Relaxed crystal structures

ScHS2 (Cmc21), relaxed in r2SCAN+rVV10:
{"group": "Cmc2_1", "cell": {"a": 3.745, "b": 16.558, "c": 5.086}, "sites": [["Sc", "4a", 0, 0.1896, 0], ["H", "4a", 0, 0.4454, 0.2772], ["S", "4a", 0, 0.2002, 0.5011], ["S", "4a", 0, 0.4174, 0.5264]]}

CsScS2 (I-42d), relaxed in r2SCAN+rVV10:
{"group": "I-42d", "cell": {"a": 7.457, "c": 9.427}, "sites": [["Sc", "4a", 0, 0, 0], ["Cs", "4b", 0, 0, 0.5], ["S", "8d", 0.1366, 0.25, 0.125]]}

Cs2ScAlS4 (C2), relaxed in r2SCAN+rVV10:
{"group": "C2", "cell": {"a": 7.564, "b": 12.225, "c": 6.001, "beta": 112.96}, "sites": [["Sc", "2a", 0, 0, 0], ["Al", "2b", 0, 0.0103, 0.5], ["Cs", "2a", 0, 0.3597, 0], ["Cs", "2b", 0, 0.6534, 0.5], ["S", "4c", 0.1835, 0.1085, 0.8285], ["S", "4c", 0.1887, 0.9053, 0.3714]]}

CsSc(SH)4 (I-4), relaxed in r2SCAN+rVV10:
{"group": "I-4", "cell": {"a": 8.73, "c": 5.426}, "sites": [["Sc", "2a", 0, 0, 0], ["Cs", "2c", 0, 0.5, 0.25], ["S", "8g", 0.2031, 0.1156, 0.2505], ["H", "8g", 0.1865, 0.997, 0.4099]]}

K5ScS4 (I-4), relaxed in r2SCAN+rVV10:
{"group": "I-4", "cell": {"a": 9.774, "c": 6.942}, "sites": [["Sc", "2a", 0, 0, 0], ["K", "2c", 0, 0.5, 0.25], ["K", "8g", 0.2125, 0.8775, 0.3513], ["S", "8g", 0.0845, 0.1857, 0.2018]]}

CsSc(SH)4 (C2/m), relaxed in r2SCAN+rVV10:
{"group": "C2/m", "cell": {"a": 12.755, "b": 4.005, "c": 9.477, "beta": 126.45}, "sites": [["Sc", "2a", 0, 0, 0], ["Cs", "2c", 0, 0, 0.5], ["S", "4i", 0.218, 0, 0.2943], ["S", "4i", 0.4314, 0, 0.1195], ["H", "4i", 0.2688, 0, 0.2034], ["H", "4i", 0.3036, 0, 0.9859]]}

ScAl(SH)2S2 (P1), relaxed in r2SCAN+rVV10:
{"group": "P1", "cell": {"a": 7.148, "b": 3.684, "c": 6.011, "alpha": 90.83, "beta": 93.4, "gamma": 76.23}, "sites": [["Sc", "1a", 0, 0, 0], ["Al", "1a", 0.3847, 0.3158, 0.0238], ["S", "1a", 0.1424, 0.4376, 0.2536], ["S", "1a", 0.8454, 0.5644, 0.743], ["S", "1a", 0.3307, 0.8356, 0.8073], ["S", "1a", 0.6724, 0.1107, 0.215], ["H", "1a", 0.6705, 0.4016, 0.3551], ["H", "1a", 0.9879, 0.5133, 0.5984]]}

ScSi(SH)S3 (Cm), relaxed in r2SCAN+rVV10:
{"group": "Cm", "cell": {"a": 13.338, "b": 3.557, "c": 6.199, "beta": 95.52}, "sites": [["Sc", "2a", 0, 0, 0], ["Si", "2a", 0.2837, 0, 0.9524], ["H", "2a", 0.4887, 0, 0.4018], ["S", "2a", 0.1453, 0, 0.7795], ["S", "2a", 0.4038, 0, 0.7526], ["S", "2a", 0.5645, 0, 0.2725], ["S", "2a", 0.8164, 0, 0.1692]]}

BeSc(SH)3S (P1), relaxed in r2SCAN+rVV10:
{"group": "P1", "cell": {"a": 6.961, "b": 3.69, "c": 6.082, "alpha": 73.42, "beta": 88.08, "gamma": 75.94}, "sites": [["Sc", "1a", 0, 0, 0], ["Be", "1a", 0.3857, 0.3154, -0.0061], ["S", "1a", 0.1543, 0.3053, 0.2567], ["S", "1a", 0.859, 0.6844, 0.7399], ["S", "1a", 0.332, 0.9298, 0.8089], ["S", "1a", 0.6509, 0.057, 0.1841], ["H", "1a", 0.6515, 0.3118, 0.3046], ["H", "1a", 1.0105, 0.7031, 0.5968], ["H", "1a", 0.2433, 0.1415, 0.4862]]}

Cs2ScAlS4 (I-4), relaxed in r2SCAN+rVV10:
{"group": "I-4", "cell": {"a": 7.308, "c": 9.166}, "sites": [["Sc", "2a", 0, 0, 0], ["Al", "2c", 0, 0.5, 0.25], ["Cs", "2b", 0, 0, 0.5], ["Cs", "2d", 0, 0.5, 0.75], ["S", "8g", 0.1234, 0.2646, 0.126]]}
